Relaxed structures from a DFT study of these cases:
- H2 adsorbed on Si(100)-(2×1), with one H on each dimer atom, carrying the product of Mo(CO)6 → Mo(CO)5* + CO
- the reaction Mo(CO)5* + H2 → Mo(CO)4(H2)* + CO on Si(100)-(2×1), with one H on each dimer atom, carrying the product of Mo(CO)6 → Mo(CO)5* + CO

They can include metastable forms and reference structures, such as a clean host or a free molecule. Learned potentials proposed many of the starting structures, and made any amorphous part.

A slab (C5H24MoO5Si56), relaxed in r2SCAN+rVV10 with the first 32 atoms held:
91
Lattice="10.8715 0 0 0 10.8715 0 0 0 30" pbc="T T F"
H 0.806 0.806 6.005
H 6.239 0.804 6
H 1.912 1.912 6.005
H 7.35 1.914 6
H 3.524 3.524 6.005
H 8.957 3.522 6
H 4.63 4.63 6.005
H 10.068 4.632 6
H 0.804 6.239 6
H 6.242 6.242 6.005
H 7.348 7.348 6.005
H 1.914 7.35 6
H 3.522 8.957 6
H 8.959 8.959 6.005
H 4.632 10.068 6
H 10.066 10.066 6.005
Si 0 0 6.928
Si 5.436 0 6.928
Si 2.718 2.718 6.928
Si 8.154 2.718 6.928
Si 0 5.436 6.928
Si 5.436 5.436 6.928
Si 2.718 8.154 6.928
Si 8.154 8.154 6.928
Si 4.077 1.359 8.287
Si 9.513 1.359 8.287
Si 1.359 4.077 8.287
Si 6.795 4.077 8.287
Si 4.077 6.795 8.287
Si 9.513 6.795 8.287
Si 1.359 9.513 8.287
Si 6.795 9.513 8.287
Si 8.13 0.024 9.642
Si 5.459 2.695 9.642
Si 10.848 2.742 9.645
Si 8.177 5.412 9.643
Si 2.693 5.46 9.643
Si 0.024 8.13 9.642
Si 5.412 8.177 9.645
Si 2.741 10.848 9.643
Si 1.361 1.359 10.918
Si 4.076 4.078 10.914
Si 6.794 6.791 10.916
Si 9.514 9.512 10.913
Si 6.795 1.359 11.082
Si 9.514 4.08 11.087
Si 1.358 6.796 11.086
Si 4.073 9.512 11.087
Si 2.72 2.72 12.231
Si 5.433 5.433 12.232
Si 8.159 8.15 12.225
Si 0.001 10.867 12.23
Si 5.435 0.002 12.482
Si 8.152 2.719 12.484
Si 0.001 5.44 12.491
Si 2.713 8.153 12.492
Si 9.595 1.283 13.716
Si 4.001 1.436 13.723
Si 1.439 4.001 13.726
Si 6.717 4.153 13.724
Si 4.153 6.716 13.727
Si 9.43 6.875 13.732
Si 6.873 9.429 13.708
Si 1.277 9.595 13.735
Si 2.218 0.51 14.948
Si 0.511 2.21 14.944
Si 4.931 3.221 14.947
Si 7.643 5.938 14.947
Si 5.945 7.646 14.942
Si 8.643 10.38 14.945
Si 3.228 4.926 14.95
Si 10.362 8.66 14.963
H 7.765 0.331 15.997
H 2.614 0.133 16.33
H 0.126 2.597 16.333
H 5.311 2.84 16.34
H 2.849 5.305 16.343
H 8.023 5.548 16.33
H 5.56 8.034 16.331
H 10.743 8.276 16.351
C 8.197 2.044 17.739
O 8.225 3.186 17.759
O 4.969 10.789 17.816
C 6.11 10.824 17.776
Mo 8.163 10.864 17.765
C 8.175 8.824 17.894
C 10.204 10.846 17.878
O 8.196 7.689 18.039
O 0.468 10.816 18.016
C 8.108 0.071 19.762
O 8.051 0.136 20.904

A slab (C5H26MoO5Si56), relaxed in r2SCAN+rVV10 with the first 32 atoms held:
93
Lattice="10.8715 0 0 0 10.8715 0 0 0 30" pbc="T T F"
H 0.806 0.806 6.005
H 6.239 0.804 6
H 1.912 1.912 6.005
H 7.35 1.914 6
H 3.524 3.524 6.005
H 8.957 3.522 6
H 4.63 4.63 6.005
H 10.068 4.632 6
H 0.804 6.239 6
H 6.242 6.242 6.005
H 7.348 7.348 6.005
H 1.914 7.35 6
H 3.522 8.957 6
H 8.959 8.959 6.005
H 4.632 10.068 6
H 10.066 10.066 6.005
Si 0 0 6.928
Si 5.436 0 6.928
Si 2.718 2.718 6.928
Si 8.154 2.718 6.928
Si 0 5.436 6.928
Si 5.436 5.436 6.928
Si 2.718 8.154 6.928
Si 8.154 8.154 6.928
Si 4.077 1.359 8.287
Si 9.513 1.359 8.287
Si 1.359 4.077 8.287
Si 6.795 4.077 8.287
Si 4.077 6.795 8.287
Si 9.513 6.795 8.287
Si 1.359 9.513 8.287
Si 6.795 9.513 8.287
Si 8.131 0.023 9.642
Si 5.459 2.695 9.643
Si 10.848 2.741 9.645
Si 8.177 5.412 9.643
Si 2.694 5.46 9.643
Si 0.025 8.129 9.642
Si 5.412 8.177 9.645
Si 2.741 10.848 9.644
Si 1.361 1.359 10.919
Si 4.076 4.078 10.914
Si 6.794 6.791 10.916
Si 9.514 9.512 10.913
Si 6.796 1.359 11.082
Si 9.514 4.08 11.087
Si 1.358 6.795 11.086
Si 4.073 9.511 11.087
Si 2.72 2.72 12.231
Si 5.433 5.434 12.232
Si 8.159 8.149 12.226
Si 0.001 10.867 12.231
Si 5.436 0.001 12.482
Si 8.153 2.718 12.484
Si 0.002 5.439 12.491
Si 2.713 8.152 12.492
Si 9.595 1.283 13.717
Si 4.002 1.436 13.722
Si 1.439 4 13.727
Si 6.717 4.153 13.723
Si 4.154 6.716 13.727
Si 9.43 6.874 13.732
Si 6.873 9.429 13.709
Si 1.278 9.594 13.736
Si 2.22 0.509 14.948
Si 0.512 2.21 14.945
Si 4.932 3.221 14.947
Si 7.644 5.937 14.948
Si 5.946 7.645 14.943
Si 8.645 10.378 14.946
Si 3.229 4.926 14.95
Si 10.363 8.658 14.964
H 7.774 0.317 16.009
H 2.618 0.133 16.33
H 0.128 2.596 16.335
H 5.313 2.84 16.34
H 2.85 5.304 16.343
H 8.023 5.544 16.33
H 5.561 8.034 16.332
H 10.745 8.273 16.351
C 8.222 2.035 17.756
O 8.258 3.177 17.781
O 4.984 10.797 17.839
C 6.125 10.825 17.794
Mo 8.178 10.855 17.779
C 8.185 8.815 17.908
C 10.219 10.833 17.887
O 0.483 10.804 18.027
O 8.208 7.68 18.051
C 8.132 0.063 19.776
O 8.083 0.129 20.918
H 8.097 5.575 23.331
H 8.838 5.576 23.315

A slab (C5H26MoO5Si56), relaxed in r2SCAN+rVV10 with the first 32 atoms held:
93
Lattice="10.8715 0 0 0 10.8715 0 0 0 30" pbc="T T F"
H 0.806 0.806 6.005
H 6.239 0.804 6
H 1.912 1.912 6.005
H 7.35 1.914 6
H 3.524 3.524 6.005
H 8.957 3.522 6
H 4.63 4.63 6.005
H 10.068 4.632 6
H 0.804 6.239 6
H 6.242 6.242 6.005
H 7.348 7.348 6.005
H 1.914 7.35 6
H 3.522 8.957 6
H 8.959 8.959 6.005
H 4.632 10.068 6
H 10.066 10.066 6.005
Si 0 0 6.928
Si 5.436 0 6.928
Si 2.718 2.718 6.928
Si 8.154 2.718 6.928
Si 0 5.436 6.928
Si 5.436 5.436 6.928
Si 2.718 8.154 6.928
Si 8.154 8.154 6.928
Si 4.077 1.359 8.287
Si 9.513 1.359 8.287
Si 1.359 4.077 8.287
Si 6.795 4.077 8.287
Si 4.077 6.795 8.287
Si 9.513 6.795 8.287
Si 1.359 9.513 8.287
Si 6.795 9.513 8.287
Si 8.131 0.024 9.642
Si 5.459 2.696 9.642
Si 10.849 2.74 9.646
Si 8.177 5.411 9.642
Si 2.694 5.461 9.643
Si 0.026 8.13 9.642
Si 5.411 8.177 9.645
Si 2.74 10.848 9.644
Si 1.359 1.358 10.921
Si 4.076 4.079 10.914
Si 6.792 6.789 10.915
Si 9.516 9.514 10.913
Si 6.796 1.36 11.081
Si 9.514 4.079 11.086
Si 1.36 6.797 11.086
Si 4.071 9.51 11.088
Si 2.721 2.721 12.229
Si 5.432 5.435 12.236
Si 8.16 8.147 12.218
Si 0 10.867 12.238
Si 5.435 0.001 12.478
Si 8.152 2.719 12.484
Si 0.004 5.439 12.488
Si 2.713 8.154 12.498
Si 9.593 1.287 13.722
Si 4.002 1.436 13.719
Si 1.441 4.002 13.724
Si 6.718 4.152 13.725
Si 4.153 6.717 13.734
Si 9.43 6.873 13.724
Si 6.876 9.428 13.697
Si 1.278 9.595 13.745
Si 2.219 0.517 14.95
Si 0.512 2.215 14.944
Si 4.932 3.218 14.946
Si 7.648 5.938 14.944
Si 5.953 7.647 14.937
Si 8.642 10.377 14.941
Si 3.23 4.922 14.952
Si 10.356 8.656 14.961
H 7.722 0.259 16.003
H 2.622 0.16 16.334
H 0.133 2.603 16.335
H 5.31 2.833 16.338
H 2.849 5.288 16.348
H 8.03 5.558 16.329
H 5.585 8.041 16.33
H 10.72 8.266 16.352
H 3.103 8.194 16.805
H 2.367 8.276 16.87
C 8.212 2.031 17.692
O 8.242 3.173 17.668
O 4.976 10.785 17.845
C 6.117 10.819 17.802
Mo 8.171 10.853 17.772
C 8.175 8.814 17.922
C 10.211 10.822 17.866
O 0.477 10.781 17.993
O 8.192 7.68 18.073
C 8.136 0.096 19.766
O 8.091 0.182 20.908

A slab (C5H24MoO5Si56), relaxed in r2SCAN+rVV10 with the first 32 atoms held:
91
Lattice="10.8715 0 0 0 10.8715 0 0 0 30" pbc="T T F"
H 0.806 0.806 6.005
H 6.239 0.804 6
H 1.912 1.912 6.005
H 7.35 1.914 6
H 3.524 3.524 6.005
H 8.957 3.522 6
H 4.63 4.63 6.005
H 10.068 4.632 6
H 0.804 6.239 6
H 6.242 6.242 6.005
H 7.348 7.348 6.005
H 1.914 7.35 6
H 3.522 8.957 6
H 8.959 8.959 6.005
H 4.632 10.068 6
H 10.066 10.066 6.005
Si 0 0 6.928
Si 5.436 0 6.928
Si 2.718 2.718 6.928
Si 8.154 2.718 6.928
Si 0 5.436 6.928
Si 5.436 5.436 6.928
Si 2.718 8.154 6.928
Si 8.154 8.154 6.928
Si 4.077 1.359 8.287
Si 9.513 1.359 8.287
Si 1.359 4.077 8.287
Si 6.795 4.077 8.287
Si 4.077 6.795 8.287
Si 9.513 6.795 8.287
Si 1.359 9.513 8.287
Si 6.795 9.513 8.287
Si 8.13 0.023 9.642
Si 5.458 2.695 9.642
Si 10.848 2.742 9.645
Si 8.177 5.413 9.644
Si 2.693 5.46 9.643
Si 0.024 8.129 9.642
Si 5.413 8.177 9.646
Si 2.743 10.848 9.643
Si 1.364 1.36 10.915
Si 4.076 4.078 10.914
Si 6.795 6.794 10.92
Si 9.512 9.511 10.913
Si 6.794 1.358 11.082
Si 9.513 4.081 11.087
Si 1.358 6.795 11.086
Si 4.074 9.511 11.087
Si 2.72 2.72 12.232
Si 5.434 5.433 12.231
Si 8.157 8.154 12.234
Si 0.006 10.865 12.222
Si 5.434 0.001 12.485
Si 8.152 2.717 12.48
Si 0 5.442 12.492
Si 2.715 8.152 12.491
Si 9.596 1.277 13.703
Si 4 1.437 13.726
Si 1.436 4 13.726
Si 6.717 4.151 13.721
Si 4.153 6.714 13.726
Si 9.431 6.878 13.737
Si 6.868 9.431 13.722
Si 1.28 9.596 13.73
Si 2.213 0.511 14.947
Si 0.504 2.208 14.939
Si 4.932 3.222 14.947
Si 3.227 4.924 14.95
Si 7.644 5.933 14.948
Si 5.943 7.639 14.946
Si 8.645 10.382 14.948
Si 10.368 8.666 14.964
H 7.871 0.434 15.995
H 2.599 0.131 16.331
H 0.113 2.593 16.328
H 5.314 2.843 16.34
H 2.849 5.304 16.343
H 8.021 5.531 16.328
H 5.556 8.019 16.336
H 10.754 8.286 16.352
O 4.962 10.762 17.706
C 6.105 10.8 17.704
C 8.169 2.034 17.816
Mo 8.154 10.852 17.762
O 8.185 3.174 17.885
C 8.184 8.811 17.862
C 10.193 10.853 17.908
O 8.216 7.676 18.001
O 0.456 10.836 18.058
C 8.049 0.004 19.757
O 7.968 0.04 20.899

A slab (C4H26MoO4Si56), relaxed in r2SCAN+rVV10 with the first 32 atoms held:
91
Lattice="10.8715 0 0 0 10.8715 0 0 0 30" pbc="T T F"
H 0.806 0.806 6.005
H 6.239 0.804 6
H 1.912 1.912 6.005
H 7.35 1.914 6
H 3.524 3.524 6.005
H 8.957 3.522 6
H 4.63 4.63 6.005
H 10.068 4.632 6
H 0.804 6.239 6
H 6.242 6.242 6.005
H 7.348 7.348 6.005
H 1.914 7.35 6
H 3.522 8.957 6
H 8.959 8.959 6.005
H 4.632 10.068 6
H 10.066 10.066 6.005
Si 0 0 6.928
Si 5.436 0 6.928
Si 2.718 2.718 6.928
Si 8.154 2.718 6.928
Si 0 5.436 6.928
Si 5.436 5.436 6.928
Si 2.718 8.154 6.928
Si 8.154 8.154 6.928
Si 4.077 1.359 8.287
Si 9.513 1.359 8.287
Si 1.359 4.077 8.287
Si 6.795 4.077 8.287
Si 4.077 6.795 8.287
Si 9.513 6.795 8.287
Si 1.359 9.513 8.287
Si 6.795 9.513 8.287
Si 8.131 0.022 9.643
Si 5.459 2.694 9.642
Si 10.848 2.742 9.645
Si 8.177 5.414 9.643
Si 2.693 5.461 9.643
Si 0.024 8.129 9.642
Si 5.412 8.177 9.646
Si 2.743 10.848 9.643
Si 1.362 1.359 10.915
Si 4.076 4.078 10.912
Si 6.796 6.795 10.919
Si 9.513 9.509 10.915
Si 6.794 1.357 11.082
Si 9.514 4.082 11.086
Si 1.358 6.796 11.086
Si 4.074 9.512 11.088
Si 2.72 2.72 12.23
Si 5.433 5.435 12.228
Si 8.157 8.153 12.236
Si 0.005 10.865 12.224
Si 8.154 2.717 12.478
Si -0.001 5.443 12.492
Si 2.713 8.153 12.492
Si 5.437 10.87 12.486
Si 9.594 1.275 13.704
Si 4 1.435 13.722
Si 1.438 4.002 13.723
Si 6.717 4.152 13.716
Si 4.154 6.716 13.725
Si 9.431 6.877 13.742
Si 6.875 9.433 13.724
Si 1.276 9.595 13.735
Si 2.215 0.512 14.947
Si 0.505 2.21 14.933
Si 4.931 3.223 14.94
Si 3.227 4.927 14.947
Si 7.642 5.931 14.949
Si 5.942 7.642 14.949
Si 10.361 8.669 14.969
Si 8.637 10.394 14.967
H 7.775 0.454 15.959
H 2.607 0.139 16.332
H 0.113 2.598 16.322
H 5.316 2.845 16.335
H 2.851 5.303 16.342
H 8.015 5.513 16.33
H 5.548 8.02 16.336
H 10.751 8.285 16.354
H 8.55 1.967 17.604
Mo 8.135 0.046 17.707
H 7.754 1.978 17.69
C 6.09 10.827 17.729
C 10.17 0.009 17.839
C 8.14 8.946 17.813
O 4.952 10.731 17.789
O 8.156 7.8 17.913
O 0.43 10.809 17.995
C 8.092 0.112 19.703
O 8.048 0.148 20.848

A slab (C4H26MoO4Si56), relaxed in r2SCAN+rVV10 with the first 32 atoms held:
91
Lattice="10.8715 0 0 0 10.8715 0 0 0 30" pbc="T T F"
H 0.806 0.806 6.005
H 6.239 0.804 6
H 1.912 1.912 6.005
H 7.35 1.914 6
H 3.524 3.524 6.005
H 8.957 3.522 6
H 4.63 4.63 6.005
H 10.068 4.632 6
H 0.804 6.239 6
H 6.242 6.242 6.005
H 7.348 7.348 6.005
H 1.914 7.35 6
H 3.522 8.957 6
H 8.959 8.959 6.005
H 4.632 10.068 6
H 10.066 10.066 6.005
Si 0 0 6.928
Si 5.436 0 6.928
Si 2.718 2.718 6.928
Si 8.154 2.718 6.928
Si 0 5.436 6.928
Si 5.436 5.436 6.928
Si 2.718 8.154 6.928
Si 8.154 8.154 6.928
Si 4.077 1.359 8.287
Si 9.513 1.359 8.287
Si 1.359 4.077 8.287
Si 6.795 4.077 8.287
Si 4.077 6.795 8.287
Si 9.513 6.795 8.287
Si 1.359 9.513 8.287
Si 6.795 9.513 8.287
Si 8.131 0.022 9.643
Si 5.459 2.694 9.642
Si 10.849 2.743 9.645
Si 8.177 5.415 9.644
Si 2.693 5.461 9.643
Si 0.023 8.129 9.643
Si 5.413 8.178 9.646
Si 2.743 10.848 9.643
Si 1.363 1.36 10.915
Si 4.075 4.078 10.913
Si 6.796 6.797 10.922
Si 9.512 9.509 10.915
Si 6.793 1.357 11.082
Si 9.514 4.082 11.087
Si 1.358 6.797 11.087
Si 4.074 9.512 11.089
Si 2.72 2.72 12.231
Si 5.432 5.435 12.228
Si 8.157 8.155 12.241
Si 0.006 10.865 12.222
Si 5.436 -0.001 12.488
Si 8.153 2.717 12.478
Si 10.87 5.444 12.493
Si 2.714 8.153 12.492
Si 9.594 1.273 13.7
Si 3.999 1.435 13.725
Si 1.436 4.002 13.724
Si 6.717 4.152 13.715
Si 4.154 6.715 13.725
Si 9.432 6.879 13.745
Si 6.872 9.434 13.73
Si 1.277 9.596 13.733
Si 2.212 0.512 14.948
Si 0.502 2.209 14.932
Si 4.931 3.224 14.941
Si 3.227 4.926 14.948
Si 7.642 5.93 14.95
Si 5.941 7.64 14.95
Si 10.364 8.672 14.97
Si 8.638 10.395 14.969
H 7.822 0.49 15.964
H 2.598 0.138 16.333
H 0.108 2.597 16.321
H 5.317 2.847 16.335
H 2.851 5.303 16.342
H 8.013 5.508 16.329
H 5.545 8.013 16.339
H 10.755 8.29 16.355
Mo 8.125 0.037 17.714
H 7.722 1.964 17.716
H 8.522 1.965 17.673
O 4.943 10.704 17.732
C 6.081 10.806 17.698
C 8.148 8.937 17.8
C 10.16 0.016 17.863
O 8.173 7.79 17.893
O 0.42 10.824 18.022
C 8.056 0.076 19.709
O 7.997 0.095 20.854

A slab (C5H24MoO5Si56), relaxed in r2SCAN+rVV10 with the first 32 atoms held:
91
Lattice="10.8715 0 0 0 10.8715 0 0 0 30" pbc="T T F"
H 0.806 0.806 6.005
H 6.239 0.804 6
H 1.912 1.912 6.005
H 7.35 1.914 6
H 3.524 3.524 6.005
H 8.957 3.522 6
H 4.63 4.63 6.005
H 10.068 4.632 6
H 0.804 6.239 6
H 6.242 6.242 6.005
H 7.348 7.348 6.005
H 1.914 7.35 6
H 3.522 8.957 6
H 8.959 8.959 6.005
H 4.632 10.068 6
H 10.066 10.066 6.005
Si 0 0 6.928
Si 5.436 0 6.928
Si 2.718 2.718 6.928
Si 8.154 2.718 6.928
Si 0 5.436 6.928
Si 5.436 5.436 6.928
Si 2.718 8.154 6.928
Si 8.154 8.154 6.928
Si 4.077 1.359 8.287
Si 9.513 1.359 8.287
Si 1.359 4.077 8.287
Si 6.795 4.077 8.287
Si 4.077 6.795 8.287
Si 9.513 6.795 8.287
Si 1.359 9.513 8.287
Si 6.795 9.513 8.287
Si 8.13 0.024 9.642
Si 5.459 2.695 9.642
Si 10.848 2.741 9.646
Si 8.178 5.411 9.642
Si 2.694 5.46 9.643
Si 0.025 8.13 9.642
Si 5.411 8.177 9.645
Si 2.74 10.848 9.644
Si 1.36 1.359 10.92
Si 4.076 4.078 10.914
Si 6.793 6.79 10.915
Si 9.514 9.513 10.912
Si 6.796 1.36 11.082
Si 9.514 4.079 11.087
Si 1.359 6.796 11.086
Si 4.073 9.512 11.087
Si 2.721 2.72 12.231
Si 5.434 5.434 12.233
Si 8.16 8.148 12.222
Si -0.001 10.868 12.234
Si 5.436 0.002 12.481
Si 8.152 2.72 12.485
Si 0.002 5.439 12.49
Si 2.713 8.153 12.492
Si 9.594 1.286 13.721
Si 4.002 1.436 13.722
Si 1.44 4.001 13.726
Si 6.717 4.154 13.726
Si 4.154 6.718 13.727
Si 9.43 6.874 13.73
Si 6.876 9.429 13.703
Si 1.277 9.595 13.737
Si 2.22 0.509 14.949
Si 0.514 2.211 14.946
Si 4.931 3.222 14.948
Si 7.643 5.94 14.947
Si 5.946 7.649 14.94
Si 8.645 10.378 14.944
Si 3.229 4.927 14.95
Si 10.361 8.657 14.963
H 7.736 0.281 16.002
H 2.618 0.133 16.33
H 0.133 2.599 16.336
H 5.31 2.839 16.341
H 2.849 5.305 16.343
H 8.025 5.555 16.331
H 5.562 8.04 16.329
H 10.741 8.271 16.351
C 8.215 2.042 17.703
O 8.244 3.184 17.69
O 4.98 10.823 17.848
C 6.121 10.843 17.801
Mo 8.174 10.864 17.771
C 8.175 8.825 17.915
C 10.215 10.844 17.874
O 0.48 10.818 18.009
O 8.188 7.69 18.062
C 8.134 0.096 19.766
O 8.086 0.175 20.908

A slab (C4H26MoO4Si56), relaxed in r2SCAN+rVV10 with the first 32 atoms held:
91
Lattice="10.8715 0 0 0 10.8715 0 0 0 30" pbc="T T F"
H 0.806 0.806 6.005
H 6.239 0.804 6
H 1.912 1.912 6.005
H 7.35 1.914 6
H 3.524 3.524 6.005
H 8.957 3.522 6
H 4.63 4.63 6.005
H 10.068 4.632 6
H 0.804 6.239 6
H 6.242 6.242 6.005
H 7.348 7.348 6.005
H 1.914 7.35 6
H 3.522 8.957 6
H 8.959 8.959 6.005
H 4.632 10.068 6
H 10.066 10.066 6.005
Si 0 0 6.928
Si 5.436 0 6.928
Si 2.718 2.718 6.928
Si 8.154 2.718 6.928
Si 0 5.436 6.928
Si 5.436 5.436 6.928
Si 2.718 8.154 6.928
Si 8.154 8.154 6.928
Si 4.077 1.359 8.287
Si 9.513 1.359 8.287
Si 1.359 4.077 8.287
Si 6.795 4.077 8.287
Si 4.077 6.795 8.287
Si 9.513 6.795 8.287
Si 1.359 9.513 8.287
Si 6.795 9.513 8.287
Si 8.129 0.025 9.643
Si 5.459 2.696 9.643
Si 10.849 2.741 9.645
Si 8.178 5.411 9.642
Si 2.695 5.459 9.644
Si 0.026 8.131 9.642
Si 5.412 8.177 9.645
Si 2.741 10.849 9.645
Si 1.36 1.36 10.921
Si 4.078 4.077 10.918
Si 6.793 6.789 10.914
Si 9.515 9.514 10.911
Si 6.794 1.361 11.084
Si 9.513 4.078 11.086
Si 1.359 6.796 11.085
Si 4.075 9.513 11.088
Si 10.866 0.003 12.233
Si 2.724 2.715 12.236
Si 5.434 5.436 12.236
Si 8.162 8.146 12.218
Si 5.437 0.001 12.485
Si 8.149 2.723 12.486
Si 0.003 5.436 12.487
Si 2.714 8.154 12.491
Si 9.588 1.29 13.724
Si 4.004 1.434 13.735
Si 1.445 4.005 13.724
Si 6.716 4.156 13.731
Si 4.157 6.723 13.73
Si 9.428 6.866 13.724
Si 6.886 9.43 13.7
Si 1.273 9.594 13.728
Si 2.208 0.507 14.949
Si 0.512 2.217 14.939
Si 5.95 7.658 14.942
Si 10.359 8.652 14.947
Si 4.932 3.224 14.955
Si 3.231 4.931 14.952
Si 7.642 5.945 14.951
Si 8.65 10.382 14.955
H 7.637 0.171 16.023
H 2.571 0.127 16.347
H 0.145 2.598 16.335
H 5.312 2.845 16.348
H 2.845 5.308 16.343
H 8.023 5.572 16.337
H 5.571 8.055 16.33
H 10.753 8.278 16.336
H 10.199 0.016 17.197
C 8.347 2.064 17.594
O 8.332 3.208 17.568
Mo 8.324 0.024 17.715
C 6.345 0.017 17.909
C 8.311 8.866 17.912
O 5.203 0.011 18.022
H 10.236 0.03 18.009
O 8.279 7.733 18.079
C 8.463 0.187 19.705
O 8.488 0.296 20.845
